Relaxed structures from a DFT study of these cases:
- N on O's site with added H near the interface of amorphous Al2O3 on bixbyite In2O3(001)
- N on O's site near the interface of amorphous Al2O3 on bixbyite In2O3(001)

They can include metastable forms and reference structures, such as a clean host or a free molecule. Learned potentials proposed many of the starting structures, and made any amorphous part.

A periodic cell (Al44In48NO137, charge +3, net moment 2 μB), relaxed in r2SCAN:
230
Lattice="10.1571 0 0 0 10.1571 0 0 0 26.5713" pbc="T T T"
O 1.57 1.092 0.004
O 6.48 3.954 0.222
O 1.98 4.548 0.306
O 3.884 9.454 0.277
In 0.006 5.025 0.813
In 2.663 7.791 0.778
In 0.168 9.785 1.007
In 7.896 2.663 1.079
In 5.229 5.368 1.148
In 7.531 7.73 1.063
In 5.294 0.546 1.163
In 2.685 2.756 1.223
O 9.299 1.21 2.064
O 1.007 6.427 2.055
O 6.279 9.09 2.091
O 3.926 6.8 2.189
O 1.691 9.096 2.341
O 8.793 4.143 2.409
O 9.015 8.626 2.428
O 3.697 1.277 2.507
O 4.176 4.071 2.495
O 6.705 6.308 2.456
O 6.541 1.707 2.599
O 1.501 3.493 2.84
In 2.499 5.328 3.023
In 7.812 0.077 3.276
In 9.912 2.655 3.594
In 0.429 7.742 3.58
In 5.476 7.768 3.557
In 4.997 2.543 3.702
In 2.64 0.053 3.866
In 7.803 5.23 3.925
O 1.207 1.499 4.699
O 3.996 8.708 4.713
O 8.667 1.254 4.842
O 1.844 6.179 4.84
O 9.133 6.768 4.772
O 6.752 9.211 4.831
O 6.298 3.751 4.859
O 6.395 6.529 5.124
O 3.993 1.374 5.221
O 9.127 3.994 5.217
O 1.227 8.999 5.161
In 2.357 2.446 6.097
In 2.682 7.716 6.148
In 0.045 0.376 6.162
In 7.731 2.645 6.212
In 0.134 5.526 6.164
In 7.788 7.806 6.162
In 5.198 9.952 6.197
In 5.581 5.151 6.35
O 4.093 3.551 6.804
O 1.324 3.98 7.137
O 6.284 1.346 7.211
O 4.1 6.341 7.197
O 9.164 9.062 7.182
O 8.701 6.303 7.516
O 3.629 9.146 7.505
O 1.628 1.159 7.558
O 9.082 1.685 7.609
O 6.802 4.066 7.636
O 1.286 6.807 7.562
O 6.4 8.717 7.591
N 3.967 3.676 8.061
In 7.748 0.102 8.428
In 2.513 5.397 8.54
In 0.462 2.638 8.787
In 4.881 7.798 8.789
In 9.934 7.754 8.782
In 5.748 2.591 8.959
In 2.68 0.112 9.109
In 7.815 5.235 9.161
O 6.428 6.799 9.841
O 4.05 1.704 9.907
O 9.123 3.626 9.886
O 1.345 8.711 9.871
O 8.743 9.168 9.935
O 6.881 1.192 10.019
O 1.675 4.106 9.953
O 3.633 6.417 9.968
O 1.285 1.334 10.331
O 9.225 6.407 10.331
O 4.103 9.153 10.313
O 6.427 4.044 10.367
In 5.276 5.606 11.33
In 7.744 7.779 11.33
In 0.14 9.975 11.334
In 5.183 0.498 11.412
In 2.693 2.664 11.362
In 7.848 2.694 11.374
In 0.152 4.866 11.359
In 2.696 7.836 11.354
O 4.136 4.036 12.15
O 1.251 6.434 12.34
O 6.301 9.113 12.253
O 9.226 1.361 12.399
O 6.428 1.808 12.641
O 6.834 6.346 12.622
O 1.376 3.642 12.748
O 8.784 4.124 12.686
O 4.056 6.875 12.691
O 9.123 8.75 12.655
O 1.705 9.209 12.665
O 3.633 1.312 12.838
In 2.738 5.28 13.404
In 7.701 0.13 13.461
In 4.943 2.766 13.875
In 0.435 7.728 13.852
In 10.016 2.75 13.985
In 5.513 7.753 13.983
In 7.898 5.325 14.211
In 2.551 0.097 14.317
O 3.86 4.295 14.819
O 8.94 7.001 14.911
O 6.99 8.971 14.891
O 4.164 9.087 15.006
O 1.085 1.458 15.121
O 6.738 3.596 15.081
O 8.697 1.151 15.202
O 5.821 1.276 15.178
O 2.122 6.336 15.229
O 6.111 6.158 15.273
O 9.381 4.195 15.391
O 1.114 8.957 15.441
Al 7.271 2.027 15.796
Al 8.018 8.105 15.963
Al 4.78 0.205 16.077
Al 10.152 0.21 16.128
O 3.353 1.223 16.295
Al 6.038 4.743 16.275
Al 3.11 4.98 16.302
O 1.653 3.934 16.458
Al 1.74 7.357 16.683
Al 1.925 2.147 16.788
Al 0.096 4.811 16.789
O 9.141 9.092 16.935
O 4.644 4.106 17.152
O 0.198 6.543 17.258
O 7.052 7.637 17.349
O 7.491 4.893 17.385
O 5.651 9.994 17.523
O 0.619 1.134 17.564
O 7.34 2.115 17.553
O 3.05 6.262 17.586
O 1.459 8.593 17.986
Al 8.039 3.508 18.442
O 9.808 3.993 18.401
Al 7.48 6.325 18.397
Al 9.864 8.141 18.35
O 2.431 2.833 18.541
Al 5.883 8.441 18.478
Al 4.156 3.244 18.606
Al 6.537 0.884 18.704
O 4.199 8.23 18.951
O 5.96 6.518 19.243
Al 0.736 0.734 19.301
Al 3.805 6.429 19.294
Al 2.594 8.784 19.295
O 5.012 1.845 19.38
O 8.789 6.975 19.433
Al 1.108 3.604 19.5
O 6.842 9.445 19.562
O 9.75 9.529 19.635
O 6.918 3.95 19.713
O 4.206 4.602 19.712
O 2.437 0.305 19.786
O 7.713 1.483 20.022
O 2.196 7.274 20.106
O 0.284 2.198 20.236
Al 5.902 5.298 20.6
Al 8.227 9.888 20.645
O 1.824 4.731 20.676
Al 3.933 1.04 20.763
Al 6.504 2.584 20.909
O 4.372 6.348 21.207
Al 8.493 6.842 21.235
Al 1.532 6.34 21.423
O 3.097 2.454 21.549
Al 3.629 4.256 21.516
O 5.549 1.23 21.725
Al 9.321 2.308 21.658
O 7.244 5.743 21.71
O 5.446 3.943 21.785
O 7.847 8.429 21.776
O 3.733 9.495 21.77
O 9.146 0.565 22.036
O 9.991 6.185 21.964
O 7.788 3.003 22.095
Al 3.982 7.736 22.195
O 0.228 3.398 22.635
O 2.342 7.296 22.742
O 1.475 0.964 22.974
Al 1.926 2.826 22.952
Al 6.892 4.253 23.055
O 2.853 4.466 23.141
Al 2.925 0.002 23.177
Al 6.89 8.349 23.298
Al 10.152 0.058 23.376
Al 9.937 4.992 23.366
Al 5.697 1.215 23.463
O 5.182 7.773 23.52
O 0.101 8.54 23.895
O 6.857 10.048 23.967
O 4.076 0.937 24.123
O 8.394 4.731 24.118
O 6.146 2.745 24.173
O 6.052 5.382 24.16
O 7.909 7.428 24.378
Al 1.724 7.647 24.436
O 0.86 5.823 24.547
O 2.49 9.299 24.608
O 9.484 1.003 24.787
O 1.738 3.016 24.752
Al 4.836 6.428 24.879
Al 2.427 4.783 25.059
Al 7.457 5.861 25.165
Al 7.897 0.343 25.338
O 3.119 6.794 25.345
Al 9.416 7.799 25.328
Al 0.463 2.167 25.581
Al 5.307 3.248 25.623
Al 3.197 0.456 25.707
O 4.206 4.645 25.67
O 6.038 6.761 26.267
O 0.84 8.052 26.275
O 8.577 9.138 26.283
O 4.205 1.997 26.449
O 6.934 1.166 26.495
O 9.588 3.192 26.514
O 8.754 6.357 26.453

A periodic cell (Al44In48NO137, charge +4, net moment 1 μB), relaxed in r2SCAN:
230
Lattice="10.1571 0 0 0 10.1571 0 0 0 26.5713" pbc="T T T"
O 6.603 4.075 0.113
O 2.128 4.548 0.236
O 3.913 9.404 0.263
In 0.102 5.022 0.8
In 2.648 7.767 0.803
In 0.181 9.78 0.999
In 7.949 2.699 1.078
In 7.573 7.728 1.105
In 5.306 0.519 1.18
In 2.712 2.731 1.215
In 5.261 5.378 1.166
O 9.313 1.218 2.036
O 1.083 6.434 2.018
O 6.313 9.095 2.098
O 3.955 6.792 2.196
O 1.709 9.1 2.333
O 8.819 4.16 2.4
O 9.052 8.632 2.433
O 3.716 1.269 2.511
O 4.21 4.048 2.464
O 6.723 6.305 2.461
O 6.565 1.724 2.563
O 1.467 3.544 2.724
In 2.549 5.321 3.042
In 7.841 0.09 3.283
In 9.936 2.669 3.593
In 0.466 7.732 3.584
In 5.502 7.776 3.579
In 5.033 2.532 3.712
In 2.656 0.055 3.879
In 7.827 5.231 3.937
O 1.242 1.539 4.684
O 4.013 8.711 4.713
O 8.696 1.27 4.828
O 1.854 6.197 4.817
O 9.159 6.771 4.762
O 6.773 9.22 4.825
O 6.318 3.759 4.852
O 6.423 6.532 5.124
O 4.016 1.376 5.22
O 9.151 3.998 5.21
O 1.249 9.018 5.152
In 2.387 2.444 6.122
In 0.066 0.39 6.163
In 7.752 2.654 6.22
In 0.146 5.529 6.178
In 2.7 7.728 6.161
In 7.812 7.813 6.169
In 5.218 9.956 6.21
In 5.604 5.164 6.363
O 4.118 3.561 6.801
O 1.342 3.986 7.134
O 6.304 1.354 7.206
O 4.114 6.351 7.189
O 9.186 9.071 7.176
O 8.714 6.307 7.511
O 3.645 9.157 7.505
O 1.638 1.155 7.557
O 9.101 1.692 7.601
O 6.823 4.071 7.633
O 1.3 6.813 7.554
O 6.417 8.722 7.588
N 3.989 3.69 8.059
In 7.766 0.108 8.432
In 2.526 5.402 8.547
In 0.472 2.643 8.796
In 4.896 7.806 8.797
In 9.948 7.76 8.788
In 5.759 2.594 8.964
In 2.689 0.115 9.119
In 7.826 5.239 9.167
O 6.439 6.802 9.838
O 4.056 1.71 9.903
O 9.129 3.627 9.886
O 1.357 8.714 9.87
O 8.755 9.17 9.933
O 6.891 1.195 10.017
O 1.683 4.109 9.951
O 3.644 6.424 9.966
O 1.292 1.337 10.331
O 9.236 6.411 10.327
O 4.112 9.157 10.316
O 6.434 4.049 10.364
In 5.282 5.608 11.333
In 7.75 7.782 11.332
In 0.145 9.98 11.34
In 5.188 0.502 11.417
In 2.698 2.667 11.367
In 7.853 2.698 11.38
In 0.158 4.869 11.363
In 2.701 7.84 11.359
O 4.14 4.039 12.152
O 1.256 6.439 12.34
O 6.305 9.115 12.253
O 9.23 1.364 12.402
O 6.431 1.81 12.642
O 6.838 6.348 12.619
O 8.789 4.129 12.686
O 4.059 6.878 12.69
O 9.125 8.753 12.657
O 1.705 9.21 12.669
O 3.634 1.314 12.839
O 1.38 3.645 12.751
In 2.741 5.284 13.405
In 7.702 0.132 13.464
In 4.941 2.769 13.875
In 0.431 7.727 13.853
In 10.017 2.752 13.987
In 5.512 7.762 13.98
In 7.897 5.329 14.21
In 2.548 0.099 14.319
O 3.869 4.312 14.825
O 8.937 7.003 14.916
O 6.983 8.979 14.895
O 4.159 9.091 15.01
O 1.08 1.454 15.123
O 6.731 3.601 15.076
O 8.693 1.153 15.206
O 5.816 1.282 15.183
O 2.107 6.334 15.233
O 6.116 6.173 15.272
O 9.37 4.192 15.395
O 1.11 8.951 15.451
Al 7.268 2.035 15.796
Al 8.003 8.102 15.965
Al 4.774 0.211 16.078
Al 10.14 0.207 16.13
O 3.349 1.23 16.303
Al 6.016 4.748 16.257
Al 3.096 4.989 16.301
O 1.645 3.934 16.463
Al 1.722 7.369 16.677
Al 1.914 2.144 16.783
Al 0.087 4.814 16.786
O 9.127 9.088 16.94
O 4.631 4.118 17.154
O 0.183 6.545 17.267
O 7.465 4.896 17.381
O 7.034 7.644 17.359
O 5.634 10.001 17.535
O 0.606 1.135 17.564
O 7.329 2.12 17.558
O 3.035 6.271 17.589
O 1.441 8.59 17.998
Al 9.847 8.131 18.349
Al 8.02 3.522 18.435
O 9.791 3.994 18.399
Al 7.452 6.324 18.395
O 2.418 2.827 18.545
Al 5.866 8.45 18.483
Al 4.14 3.246 18.594
Al 6.535 0.887 18.701
O 4.185 8.232 18.973
Al 0.722 0.729 19.295
Al 3.792 6.429 19.285
O 5.941 6.521 19.259
Al 2.574 8.78 19.302
O 5.014 1.865 19.391
O 8.76 6.955 19.446
Al 1.085 3.596 19.487
O 6.828 9.45 19.573
O 9.738 9.522 19.64
O 6.915 3.969 19.726
O 4.185 4.601 19.71
O 2.424 0.306 19.782
O 7.711 1.488 20.03
O 2.186 7.274 20.136
O 0.272 2.191 20.243
Al 5.871 5.296 20.604
Al 8.221 9.88 20.64
Al 3.908 1.039 20.748
O 1.793 4.719 20.675
Al 6.473 2.579 20.889
O 4.35 6.333 21.222
Al 8.457 6.816 21.238
Al 1.493 6.322 21.43
Al 3.593 4.256 21.494
Al 9.272 2.3 21.634
O 3.074 2.446 21.552
O 5.528 1.215 21.713
O 5.408 3.935 21.787
O 7.176 5.755 21.777
O 7.856 8.416 21.781
O 3.7 9.495 21.767
O 9.113 0.563 22.046
O 9.946 6.155 21.98
O 7.75 3.011 22.086
Al 3.932 7.74 22.157
O 0.171 3.378 22.658
O 2.308 7.286 22.754
Al 1.882 2.813 22.92
O 1.453 0.946 22.983
Al 6.823 4.231 23.048
O 2.807 4.475 23.111
Al 2.908 10.154 23.178
Al 6.921 8.35 23.294
Al 10.124 0.05 23.376
Al 5.691 1.188 23.44
Al 9.858 4.968 23.383
O 5.181 7.832 23.481
O 0.046 8.528 23.906
O 6.866 10.042 23.975
O 4.085 0.9 24.136
O 6.15 2.727 24.14
O 8.287 4.722 24.134
O 5.876 5.351 24.242
O 7.828 7.359 24.422
Al 1.683 7.632 24.442
O 0.819 5.788 24.556
O 2.485 9.268 24.605
O 1.759 2.995 24.724
O 9.486 1.002 24.805
Al 4.859 6.688 24.861
Al 2.437 4.768 24.954
Al 7.889 0.369 25.346
Al 7.391 5.765 25.295
O 3.133 6.74 25.316
Al 9.361 7.774 25.331
Al 0.496 2.15 25.564
O 4.255 4.499 25.621
Al 3.21 0.411 25.706
Al 5.429 3.108 25.671
O 6 6.801 26.293
O 0.827 8.024 26.259
O 8.546 9.147 26.289
O 6.898 1.284 26.435
O 4.248 1.959 26.477
O 9.659 3.214 26.505
O 8.749 6.335 26.487
O 1.602 1.076 26.565

A periodic cell (Al44In48NO137, charge +2, net moment 1 μB), relaxed in r2SCAN:
230
Lattice="10.1571 0 0 0 10.1571 0 0 0 26.5713" pbc="T T T"
O 1.574 1.087 -0.001
O 6.477 3.942 0.229
O 1.981 4.539 0.283
O 3.887 9.444 0.278
In 2.663 7.779 0.8
In 0.021 5 0.858
In 0.181 9.782 1.023
In 7.899 2.653 1.094
In 7.549 7.719 1.078
In 5.295 0.534 1.177
In 2.698 2.76 1.227
In 5.247 5.361 1.171
O 9.31 1.207 2.068
O 1.038 6.438 2.053
O 6.291 9.077 2.093
O 3.942 6.788 2.193
O 8.792 4.137 2.409
O 9.034 8.619 2.432
O 1.706 9.103 2.353
O 3.696 1.283 2.502
O 4.175 4.059 2.504
O 6.721 6.302 2.461
O 6.543 1.689 2.599
O 1.461 3.527 2.777
In 2.515 5.327 3.051
In 7.827 0.07 3.288
In 9.93 2.654 3.616
In 0.45 7.74 3.603
In 5.497 7.759 3.582
In 5.01 2.53 3.726
In 2.654 0.064 3.895
In 7.813 5.224 3.944
O 1.25 1.548 4.729
O 4.003 8.689 4.713
O 8.696 1.248 4.84
O 6.342 3.742 4.817
O 1.84 6.193 4.84
O 9.145 6.771 4.78
O 6.766 9.198 4.829
O 6.409 6.51 5.135
O 4.01 1.329 5.202
O 9.149 3.998 5.204
O 1.244 9.014 5.17
In 2.414 2.485 6.149
In 0.077 0.397 6.182
In 7.752 2.652 6.21
In 0.139 5.527 6.189
In 2.697 7.716 6.175
In 7.793 7.803 6.178
In 5.208 9.952 6.2
In 5.561 5.112 6.345
O 4.11 3.582 6.675
O 6.304 1.349 7.18
O 1.242 3.962 7.16
O 4.149 6.405 7.181
O 9.178 9.072 7.18
O 8.723 6.33 7.53
O 3.631 9.174 7.51
O 1.643 1.171 7.571
O 9.091 1.683 7.613
O 6.88 4.094 7.593
O 1.323 6.781 7.584
O 6.407 8.727 7.595
N 4.015 3.738 8.049
In 7.739 0.127 8.421
In 2.571 5.303 8.515
In 0.452 2.651 8.793
In 4.872 7.794 8.776
In 9.949 7.754 8.776
In 5.67 2.645 8.899
In 2.678 0.124 9.123
In 7.811 5.242 9.152
O 6.426 6.812 9.837
O 9.107 3.633 9.891
O 1.336 8.721 9.876
O 8.731 9.182 9.93
O 6.828 1.235 9.981
O 4.006 1.691 9.95
O 1.651 4.106 9.994
O 3.627 6.404 9.97
O 1.25 1.336 10.341
O 9.217 6.42 10.338
O 4.098 9.137 10.316
O 6.416 4.064 10.357
In 7.814 2.703 11.344
In 5.261 5.609 11.311
In 2.686 7.822 11.336
In 7.731 7.787 11.312
In 0.121 9.979 11.324
In 5.172 0.512 11.383
In 2.67 2.667 11.364
In 0.14 4.868 11.356
O 4.128 4.038 12.161
O 6.288 9.126 12.245
O 9.2 1.367 12.396
O 1.24 6.433 12.351
O 6.416 1.811 12.637
O 6.818 6.36 12.622
O 8.769 4.122 12.684
O 4.042 6.877 12.695
O 9.105 8.756 12.654
O 1.691 9.203 12.663
O 1.369 3.644 12.776
O 3.619 1.316 12.859
In 7.684 0.138 13.448
In 2.735 5.278 13.405
In 0.42 7.738 13.835
In 4.932 2.769 13.861
In 9.999 2.746 13.974
In 5.508 7.759 13.964
In 7.891 5.33 14.197
In 2.545 0.093 14.304
O 3.877 4.313 14.83
O 8.937 7 14.912
O 6.98 8.978 14.886
O 4.156 9.086 15.013
O 1.076 1.452 15.122
O 6.733 3.6 15.077
O 8.689 1.15 15.204
O 5.81 1.284 15.183
O 2.121 6.326 15.241
O 6.116 6.173 15.277
O 9.372 4.192 15.393
O 1.109 8.948 15.443
Al 7.264 2.032 15.792
Al 8.005 8.105 15.953
Al 4.771 0.208 16.075
Al 10.144 0.209 16.122
O 3.347 1.223 16.311
Al 6.02 4.746 16.258
Al 3.104 4.987 16.303
O 1.651 3.932 16.462
Al 1.732 7.365 16.673
Al 1.915 2.143 16.782
Al 0.094 4.812 16.78
O 9.132 9.089 16.931
O 4.64 4.109 17.16
O 0.194 6.543 17.26
O 7.045 7.644 17.35
O 7.475 4.896 17.381
O 5.646 9.999 17.523
O 0.61 1.131 17.564
O 7.337 2.115 17.553
O 3.047 6.265 17.592
O 1.452 8.593 17.988
Al 9.856 8.138 18.343
Al 8.03 3.517 18.43
O 9.801 3.996 18.397
Al 7.468 6.327 18.39
O 2.423 2.829 18.543
Al 5.876 8.447 18.473
Al 4.148 3.24 18.604
Al 6.535 0.885 18.703
O 4.195 8.233 18.953
O 5.949 6.513 19.239
Al 0.731 0.729 19.298
Al 3.807 6.429 19.293
Al 2.588 8.779 19.295
O 5.009 1.843 19.383
O 8.778 6.974 19.429
Al 1.1 3.603 19.495
O 6.836 9.443 19.563
O 9.743 9.525 19.633
O 6.916 3.944 19.712
O 4.202 4.596 19.716
O 2.431 0.3 19.789
O 7.709 1.476 20.026
O 2.194 7.271 20.109
O 0.278 2.194 20.231
Al 5.9 5.293 20.599
Al 8.223 9.883 20.645
O 1.818 4.728 20.67
Al 3.933 1.033 20.764
Al 6.501 2.58 20.909
O 4.374 6.348 21.206
Al 8.492 6.838 21.231
Al 1.535 6.336 21.426
O 3.096 2.448 21.547
Al 3.627 4.248 21.512
O 5.549 1.227 21.728
Al 9.317 2.302 21.654
O 7.245 5.737 21.704
O 5.444 3.939 21.786
O 7.845 8.424 21.777
O 3.735 9.492 21.771
O 9.146 0.56 22.036
O 9.99 6.183 21.958
O 7.786 2.998 22.095
Al 3.986 7.733 22.202
O 0.225 3.397 22.625
O 2.345 7.296 22.743
Al 1.921 2.821 22.946
O 1.475 0.957 22.966
Al 6.894 4.248 23.06
O 2.846 4.463 23.13
Al 2.926 0 23.177
Al 6.895 8.342 23.306
Al 10.153 0.054 23.379
Al 9.94 4.99 23.364
Al 5.701 1.21 23.468
O 5.188 7.769 23.524
O 0.103 8.537 23.897
O 6.863 10.044 23.97
O 4.079 0.933 24.122
O 8.398 4.727 24.116
O 6.148 2.744 24.174
O 6.064 5.385 24.157
O 7.918 7.424 24.383
Al 1.73 7.644 24.444
O 0.867 5.824 24.533
O 2.495 9.297 24.606
O 1.731 3.01 24.74
O 9.485 1.002 24.785
Al 4.84 6.41 24.892
Al 2.426 4.779 25.055
Al 7.466 5.856 25.173
Al 7.903 0.337 25.347
O 3.125 6.79 25.346
Al 9.426 7.792 25.338
Al 0.464 2.164 25.587
Al 5.309 3.238 25.629
Al 3.201 0.449 25.713
O 4.21 4.636 25.651
O 6.049 6.745 26.271
O 0.852 8.051 26.271
O 8.586 9.133 26.288
O 4.208 1.988 26.446
O 6.932 1.162 26.494
O 9.584 3.187 26.513
O 8.77 6.346 26.458

A periodic cell (Al44In48NO137, charge +3), relaxed in r2SCAN:
230
Lattice="10.1571 0 0 0 10.1571 0 0 0 26.5713" pbc="T T T"
O 6.479 3.924 0.234
O 1.981 4.55 0.292
O 3.883 9.425 0.267
In 2.662 7.767 0.792
In 0.008 4.983 0.858
In 0.178 9.767 1.013
In 7.896 2.633 1.095
In 7.537 7.698 1.076
In 5.293 0.504 1.164
In 2.689 2.744 1.198
In 5.235 5.343 1.158
O 9.309 1.181 2.072
O 1.01 6.418 2.064
O 6.273 9.047 2.102
O 3.927 6.767 2.191
O 8.772 4.11 2.432
O 9.019 8.597 2.43
O 1.693 9.082 2.354
O 3.68 1.253 2.488
O 4.168 4.041 2.497
O 6.706 6.276 2.477
O 6.542 1.658 2.599
O 1.454 3.502 2.75
In 2.499 5.302 3.023
In 7.815 0.037 3.276
In 9.943 2.63 3.603
In 0.422 7.721 3.593
In 5.483 7.712 3.589
In 4.988 2.494 3.685
In 2.638 0.05 3.887
In 7.78 5.194 3.962
O 3.994 8.667 4.717
O 8.698 1.217 4.828
O 1.271 1.556 4.755
O 1.841 6.137 4.846
O 9.125 6.738 4.788
O 6.765 9.149 4.83
O 6.282 3.675 4.856
O 4.031 1.311 5.202
O 9.146 3.973 5.211
O 6.346 6.426 5.188
O 1.227 8.986 5.16
In 0.049 0.368 6.15
In 2.684 7.671 6.144
In 2.466 2.451 6.201
In 7.772 2.623 6.177
In 0.146 5.501 6.186
In 7.761 7.743 6.176
In 5.214 9.934 6.174
In 5.437 4.974 6.355
O 4.148 3.318 7.098
O 6.354 1.312 7.176
O 1.282 3.959 7.19
O 4.09 6.303 7.21
O 9.146 9.052 7.171
O 1.548 1.127 7.534
O 8.738 6.32 7.543
O 3.617 9.129 7.488
O 9.059 1.681 7.644
O 6.917 4.11 7.572
O 1.313 6.783 7.585
O 6.386 8.708 7.59
In 7.732 0.091 8.417
N 3.984 3.615 8.519
In 2.564 5.319 8.547
In 0.438 2.667 8.783
In 5.914 2.69 8.828
In 4.862 7.812 8.758
In 9.944 7.761 8.758
In 2.583 0.098 9.01
O 3.718 2.307 9.238
In 7.824 5.273 9.155
O 6.417 6.843 9.843
O 9.093 3.626 9.897
O 1.325 8.73 9.874
O 8.737 9.207 9.941
O 6.721 1.19 10.014
O 1.585 4.178 10.021
O 3.618 6.519 9.97
O 1.33 1.353 10.328
O 9.212 6.446 10.345
O 4.072 9.387 10.262
O 6.466 4.083 10.38
In 2.639 2.759 11.33
In 5.273 5.64 11.299
In 7.757 7.788 11.331
In 2.696 7.894 11.347
In 0.14 10.006 11.326
In 7.836 2.725 11.381
In 0.119 4.916 11.386
In 5.238 0.488 11.48
O 4.131 4.065 12.116
O 1.249 6.482 12.349
O 6.321 9.101 12.278
O 9.225 1.385 12.386
O 6.827 6.36 12.628
O 3.649 1.363 12.719
O 6.452 1.82 12.665
O 8.777 4.142 12.706
O 4.057 6.918 12.676
O 9.136 8.773 12.658
O 1.711 9.254 12.658
O 1.373 3.685 12.785
In 2.738 5.325 13.398
In 7.739 0.131 13.48
In 4.947 2.804 13.857
In 0.439 7.752 13.863
In 10.015 2.78 13.993
In 5.523 7.757 13.986
In 7.892 5.347 14.222
In 2.549 0.131 14.303
O 3.855 4.314 14.8
O 8.936 7.023 14.91
O 6.986 8.992 14.907
O 4.172 9.128 14.959
O 1.083 1.476 15.11
O 6.734 3.617 15.077
O 8.698 1.169 15.203
O 5.81 1.306 15.168
O 2.136 6.357 15.233
O 6.101 6.171 15.286
O 9.37 4.21 15.404
O 1.119 8.985 15.434
Al 7.265 2.047 15.79
Al 8.019 8.12 15.972
Al 0.001 0.22 16.129
Al 4.784 0.22 16.063
O 3.348 1.234 16.265
Al 6.041 4.754 16.287
Al 3.114 4.986 16.297
O 1.652 3.944 16.45
Al 1.748 7.354 16.699
Al 1.927 2.16 16.787
Al 0.094 4.816 16.799
O 9.146 9.103 16.936
O 4.639 4.105 17.142
O 0.2 6.548 17.258
O 7.493 4.898 17.391
O 7.057 7.642 17.354
O 7.333 2.123 17.546
O 5.647 9.998 17.512
O 0.625 1.142 17.56
O 3.053 6.261 17.588
O 1.462 8.599 17.985
Al 8.04 3.506 18.448
O 9.81 3.995 18.404
Al 7.482 6.33 18.405
Al 9.866 8.148 18.354
O 2.433 2.84 18.532
Al 5.88 8.444 18.477
Al 4.16 3.249 18.606
Al 6.533 0.888 18.699
O 4.197 8.232 18.945
O 5.959 6.52 19.241
Al 0.739 0.736 19.3
Al 3.807 6.431 19.302
Al 2.595 8.785 19.302
O 5.01 1.844 19.373
O 8.793 6.98 19.433
Al 1.112 3.604 19.504
O 6.84 9.451 19.557
O 9.75 9.534 19.631
O 6.915 3.952 19.712
O 4.209 4.603 19.713
O 2.438 0.308 19.782
O 7.714 1.488 20.009
O 2.193 7.27 20.1
O 0.287 2.198 20.233
Al 5.904 5.301 20.605
Al 8.226 9.89 20.644
O 1.831 4.731 20.673
Al 3.939 1.037 20.764
Al 6.509 2.585 20.909
O 4.377 6.353 21.204
Al 8.499 6.842 21.238
Al 1.536 6.338 21.424
O 3.1 2.449 21.546
Al 3.632 4.248 21.518
O 5.557 1.227 21.72
Al 9.33 2.306 21.663
O 7.249 5.743 21.708
O 5.449 3.941 21.785
O 7.848 8.428 21.774
O 3.736 9.49 21.763
O 9.148 0.564 22.032
O 9.995 6.181 21.958
O 7.795 3.001 22.09
Al 3.99 7.733 22.206
O 0.236 3.399 22.628
O 2.348 7.294 22.737
O 1.473 0.958 22.969
Al 1.93 2.821 22.956
Al 6.897 4.241 23.063
O 2.858 4.459 23.14
Al 2.923 10.153 23.17
Al 6.899 8.335 23.304
Al 10.151 0.049 23.377
Al 9.941 4.989 23.365
Al 5.703 1.202 23.463
O 5.191 7.763 23.525
O 0.102 8.533 23.896
O 6.863 10.036 23.967
O 4.078 0.928 24.113
O 8.402 4.718 24.117
O 6.152 2.734 24.171
O 6.063 5.373 24.162
O 7.919 7.413 24.381
Al 1.729 7.637 24.436
O 0.865 5.828 24.533
O 2.498 9.286 24.596
O 9.481 0.994 24.784
O 1.73 3.013 24.75
Al 4.843 6.408 24.888
Al 2.429 4.785 25.061
Al 7.468 5.846 25.171
Al 7.902 0.322 25.345
O 3.125 6.776 25.338
Al 9.427 7.779 25.336
Al 0.461 2.154 25.582
Al 5.312 3.225 25.628
Al 3.201 0.435 25.703
O 4.213 4.625 25.668
O 6.048 6.736 26.275
O 0.853 8.042 26.273
O 8.584 9.118 26.29
O 4.211 1.97 26.442
O 6.931 1.142 26.497
O 9.586 3.169 26.526
O 8.766 6.333 26.461
O 1.574 1.075 26.563
